Relaxed structures from a DFT study of N on C's site next to N on C's site in SiC (P63mc); 4H polytype

They can include metastable forms, forms that only their symmetry keeps from distorting, and reference structures, such as a clean host or a free molecule. Many lattices were held, and may come from another functional. Learned potentials proposed many of the starting structures, and made any amorphous part.

A supercell with the defect (46 C, 2 N and 48 Si atoms), relaxed in r2SCAN:
96
Lattice="9.2337 5.3311 0 -9.2337 5.3311 0 0 5.3311 10.0772" pbc="T T T"
Si -3.067 5.338 0.032
Si -0.01 5.339 0.031
Si -1.538 3.269 0.257
C 1.504 2.672 1.892
C -6.165 5.341 1.886
C 3.089 5.339 1.885
C 6.176 5.335 1.861
C -3.137 5.377 1.917
C 0.058 5.379 1.915
C -4.628 8.012 1.89
C -1.54 7.995 1.894
C 1.549 8.014 1.89
C 4.648 8.002 1.892
C -0.021 10.666 1.86
N -1.542 2.547 1.977
Si -1.538 4.501 2.359
Si 0.008 1.739 2.537
Si -4.627 4.461 2.53
Si 1.551 4.461 2.529
Si 4.62 4.452 2.505
Si -6.164 7.112 2.522
Si -3.093 7.124 2.539
Si 0.016 7.127 2.539
Si 3.084 7.111 2.521
Si 6.149 7.07 2.538
Si -1.538 9.764 2.524
Si 1.537 9.784 2.506
C -1.537 4.43 4.343
C 1.545 4.439 4.419
C -6.156 7.106 4.413
C -3.075 7.111 4.428
C -0.001 7.111 4.428
C 3.078 7.106 4.413
C 6.159 7.101 4.41
C -4.611 9.776 4.405
C -1.538 9.766 4.423
C 1.535 9.776 4.406
C 4.613 9.77 4.42
C -0.002 12.432 4.41
Si -3.064 5.321 5.019
Si -0.012 5.321 5.019
Si 3.081 5.33 5.039
Si -7.692 7.996 5.039
Si -4.617 7.998 5.036
Si 1.54 7.998 5.037
Si 4.614 7.996 5.039
Si 7.695 8.009 5.021
Si -3.076 10.655 5.047
Si -0.001 10.656 5.048
Si 3.076 10.662 5.039
Si -1.538 7.987 5.063
C -0.007 5.323 6.925
C -4.619 7.994 6.921
C 1.541 7.994 6.921
C 4.618 7.99 6.924
C -6.156 10.658 6.927
C -3.077 10.653 6.933
C 0 10.653 6.934
C 3.077 10.658 6.927
C 6.163 10.654 6.925
C -1.539 13.325 6.911
C 1.538 13.321 6.924
C -1.539 7.972 6.97
Si 1.535 6.217 7.546
Si 4.62 11.549 7.547
Si -1.54 6.19 7.586
Si -6.157 8.882 7.558
Si -3.081 8.872 7.567
Si 0.002 8.873 7.567
Si 3.078 8.882 7.557
Si 6.156 8.875 7.553
Si -4.619 11.548 7.565
Si 1.54 11.549 7.566
Si -1.54 11.552 7.559
Si -0.001 14.206 7.553
N -1.54 6.034 9.39
C 1.507 6.22 9.445
C -3.125 8.89 9.448
C 0.047 8.892 9.445
C -1.54 11.566 9.448
C 4.647 11.551 9.445
C -6.155 8.887 9.455
C 3.076 8.886 9.454
C 6.152 8.876 9.451
C -4.626 11.56 9.453
C 1.55 11.562 9.455
C 0.003 14.207 9.45
Si 6.182 10.648 10.046
Si 9.209 10.648 10.046
Si 1.539 7.994 10.073
Si 4.614 7.996 10.074
Si -6.161 10.663 10.072
Si 3.086 10.663 10.071
Si -1.539 13.325 10.075
Si 1.544 13.328 10.074
Si 4.615 13.324 10.075

A supercell with the defect (46 C, 2 N and 48 Si atoms), relaxed in HSE06:
96
Lattice="9.2337 5.3311 0 -9.2337 5.3311 0 0 5.3311 10.0772" pbc="T T T"
Si -3.07 5.34 0.031
Si -0.006 5.342 0.03
Si -1.538 3.271 0.262
C 1.505 2.672 1.892
C -6.166 5.341 1.886
C 3.09 5.339 1.885
C 6.177 5.335 1.861
C -3.138 5.377 1.917
C 0.059 5.379 1.915
C -4.628 8.013 1.89
C -1.54 7.995 1.895
C 1.549 8.014 1.89
C 4.649 8.001 1.893
C -0.022 10.666 1.86
N -1.542 2.546 1.981
Si -1.538 4.499 2.356
Si 0.006 1.739 2.537
Si -4.628 4.46 2.53
Si 1.552 4.46 2.529
Si 4.62 4.452 2.505
Si -6.164 7.112 2.522
Si -3.093 7.125 2.539
Si 0.016 7.127 2.539
Si 3.085 7.112 2.521
Si 6.15 7.07 2.538
Si -1.538 9.763 2.524
Si 1.536 9.784 2.506
C -1.537 4.429 4.341
C 1.545 4.439 4.419
C -6.155 7.106 4.413
C -3.075 7.111 4.428
C -0.001 7.111 4.428
C 3.078 7.106 4.413
C 6.159 7.1 4.411
C -4.61 9.776 4.405
C -1.538 9.766 4.424
C 1.535 9.776 4.406
C 4.613 9.77 4.42
C -0.002 12.431 4.411
Si -3.064 5.321 5.018
Si -0.013 5.321 5.018
Si 3.081 5.33 5.039
Si -7.692 7.996 5.038
Si -4.617 7.998 5.036
Si 1.539 7.998 5.037
Si 4.614 7.996 5.039
Si 7.695 8.01 5.021
Si -3.076 10.655 5.048
Si -0.001 10.655 5.048
Si 3.076 10.661 5.039
Si -1.538 7.986 5.063
C -0.007 5.323 6.924
C -4.619 7.995 6.922
C 1.541 7.995 6.922
C 4.617 7.99 6.924
C -6.156 10.658 6.927
C -3.077 10.653 6.934
C 0 10.653 6.935
C 3.077 10.658 6.927
C 6.163 10.654 6.925
C -1.539 13.325 6.911
C 1.538 13.321 6.924
C -1.539 7.971 6.97
Si 1.535 6.217 7.546
Si 4.62 11.549 7.546
Si -1.54 6.188 7.587
Si -6.157 8.882 7.558
Si -3.081 8.872 7.568
Si 0.002 8.873 7.568
Si 3.078 8.882 7.557
Si 6.156 8.875 7.552
Si -4.619 11.548 7.565
Si 1.54 11.549 7.565
Si -1.54 11.552 7.56
Si -0.001 14.206 7.553
N -1.54 6.031 9.389
C 1.507 6.22 9.445
C -3.124 8.891 9.449
C 0.047 8.893 9.447
C -1.54 11.564 9.449
C 4.647 11.551 9.444
C -6.155 8.888 9.455
C 3.076 8.887 9.454
C 6.152 8.875 9.45
C -4.628 11.561 9.453
C 1.552 11.563 9.454
C 0.003 14.206 9.45
Si 6.184 10.647 10.043
Si 9.206 10.648 10.043
Si 1.539 7.994 10.073
Si 4.613 7.996 10.074
Si -6.162 10.664 10.071
Si 3.087 10.664 10.07
Si -1.539 13.324 10.074
Si 1.544 13.329 10.074
Si 4.615 13.325 10.075

A supercell with the defect (46 C, 2 N and 48 Si atoms), relaxed in PBEsol:
96
Lattice="9.2337 5.3311 0 -9.2337 5.3311 0 0 5.3311 10.0772" pbc="T T T"
Si -3.065 5.331 0.028
Si -0.011 5.333 0.026
Si -1.537 3.177 0.21
C 1.505 2.67 1.893
C -6.163 5.34 1.886
C 3.086 5.338 1.885
C 6.177 5.338 1.864
C -3.124 5.358 1.913
C 0.045 5.362 1.909
C -4.625 8.008 1.889
C -1.54 7.992 1.895
C 1.545 8.011 1.89
C 4.645 8 1.893
C -0.022 10.669 1.862
N -1.545 2.575 1.972
Si -1.538 4.485 2.389
Si 0.01 1.738 2.542
Si -4.627 4.458 2.528
Si 1.551 4.459 2.527
Si 4.62 4.451 2.502
Si -6.163 7.109 2.522
Si -3.09 7.114 2.535
Si 0.013 7.118 2.536
Si 3.082 7.109 2.52
Si 6.145 7.069 2.544
Si -1.538 9.765 2.523
Si 1.536 9.785 2.503
C -1.536 4.427 4.349
C 1.544 4.439 4.42
C -6.157 7.105 4.412
C -3.075 7.107 4.426
C -0.002 7.108 4.426
C 3.079 7.105 4.412
C 6.159 7.102 4.414
C -4.61 9.775 4.402
C -1.537 9.765 4.422
C 1.536 9.775 4.403
C 4.615 9.77 4.421
C -0.002 12.433 4.413
Si -3.064 5.322 5.022
Si -0.011 5.322 5.023
Si 3.082 5.33 5.038
Si -7.691 7.996 5.04
Si -4.618 7.997 5.032
Si 1.54 7.997 5.033
Si 4.614 7.996 5.041
Si 7.695 8.006 5.027
Si -3.076 10.654 5.046
Si 0 10.655 5.047
Si 3.075 10.661 5.038
Si -1.538 7.986 5.059
C -0.01 5.327 6.931
C -4.621 7.995 6.917
C 1.542 7.995 6.918
C 4.618 7.992 6.926
C -6.155 10.659 6.927
C -3.078 10.654 6.933
C 0 10.655 6.933
C 3.077 10.66 6.927
C 6.165 10.658 6.931
C -1.539 13.325 6.915
C 1.538 13.323 6.926
C -1.539 7.978 6.966
Si 1.537 6.22 7.548
Si 4.618 11.551 7.548
Si -1.54 6.203 7.588
Si -6.157 8.883 7.558
Si -3.085 8.875 7.561
Si 0.005 8.876 7.562
Si 3.078 8.883 7.557
Si 6.157 8.878 7.555
Si -4.618 11.55 7.566
Si -1.54 11.552 7.561
Si 1.539 11.551 7.567
Si -0.003 14.208 7.556
N -1.541 6.1 9.419
C 1.511 6.222 9.446
C -3.127 8.886 9.444
C 0.05 8.889 9.441
C -1.539 11.562 9.45
C 4.643 11.553 9.446
C -6.157 8.89 9.455
C 3.077 8.889 9.454
C 6.158 8.884 9.451
C -4.622 11.561 9.455
C 1.546 11.564 9.457
C -0.003 14.216 9.451
Si 1.546 7.995 10.074
Si 4.618 8 10.075
Si -6.159 10.664 10.073
Si 3.085 10.664 10.073
Si 6.176 10.654 10.053
Si 9.214 10.656 10.054
Si -1.539 13.325 10.076
Si 1.541 13.334 10.075
Si 4.608 13.326 10.076

A supercell with the defect (46 C, 2 N and 48 Si atoms), relaxed in RPBE:
96
Lattice="9.2337 5.3311 0 -9.2337 5.3311 0 0 5.3311 10.0772" pbc="T T T"
Si -3.065 5.333 0.03
Si -0.011 5.334 0.028
Si -1.538 3.218 0.23
C 1.506 2.671 1.893
C -6.164 5.34 1.886
C 3.088 5.338 1.885
C 6.176 5.335 1.863
C -3.131 5.367 1.916
C 0.052 5.37 1.912
C -4.627 8.01 1.889
C -1.54 7.993 1.895
C 1.547 8.012 1.89
C 4.646 8 1.893
C -0.02 10.666 1.862
N -1.543 2.557 1.976
Si -1.538 4.49 2.371
Si 0.012 1.736 2.542
Si -4.628 4.458 2.53
Si 1.552 4.459 2.529
Si 4.62 4.451 2.504
Si -6.163 7.11 2.522
Si -3.092 7.119 2.537
Si 0.014 7.123 2.538
Si 3.082 7.109 2.521
Si 6.144 7.067 2.543
Si -1.538 9.764 2.524
Si 1.537 9.784 2.505
C -1.537 4.428 4.342
C 1.544 4.439 4.42
C -6.156 7.105 4.412
C -3.075 7.109 4.427
C -0.002 7.109 4.427
C 3.079 7.105 4.412
C 6.158 7.101 4.414
C -4.611 9.775 4.404
C -1.537 9.766 4.422
C 1.535 9.775 4.404
C 4.614 9.77 4.421
C -0.001 12.432 4.413
Si -3.063 5.321 5.02
Si -0.013 5.321 5.02
Si 3.081 5.33 5.038
Si -7.691 7.996 5.04
Si -4.617 7.997 5.033
Si 1.54 7.997 5.034
Si 4.614 7.996 5.04
Si 7.695 8.008 5.024
Si -3.076 10.655 5.047
Si 0 10.655 5.047
Si 3.075 10.661 5.039
Si -1.539 7.987 5.06
C -0.009 5.326 6.928
C -4.62 7.995 6.919
C 1.542 7.995 6.919
C 4.618 7.991 6.926
C -6.155 10.659 6.927
C -3.078 10.654 6.933
C 0 10.655 6.934
C 3.077 10.659 6.927
C 6.164 10.657 6.928
C -1.539 13.325 6.913
C 1.538 13.323 6.926
C -1.539 7.976 6.966
Si 1.536 6.219 7.547
Si 4.618 11.55 7.547
Si -1.54 6.2 7.587
Si -6.157 8.882 7.558
Si -3.084 8.874 7.563
Si 0.004 8.875 7.563
Si 3.078 8.882 7.558
Si 6.157 8.877 7.554
Si -4.618 11.549 7.567
Si -1.54 11.552 7.56
Si 1.539 11.55 7.567
Si -0.002 14.208 7.554
N -1.54 6.089 9.413
C 1.511 6.221 9.445
C -3.128 8.886 9.443
C 0.051 8.888 9.44
C -1.539 11.564 9.448
C 4.644 11.552 9.445
C -6.157 8.889 9.455
C 3.077 8.887 9.454
C 6.156 8.882 9.45
C -4.622 11.56 9.454
C 1.546 11.563 9.456
C -0.001 14.213 9.45
Si 1.544 7.994 10.074
Si 4.617 7.998 10.074
Si -6.16 10.664 10.072
Si 3.085 10.664 10.072
Si 6.178 10.653 10.051
Si 9.212 10.654 10.051
Si -1.539 13.325 10.075
Si 1.541 13.331 10.075
Si 4.61 13.324 10.075
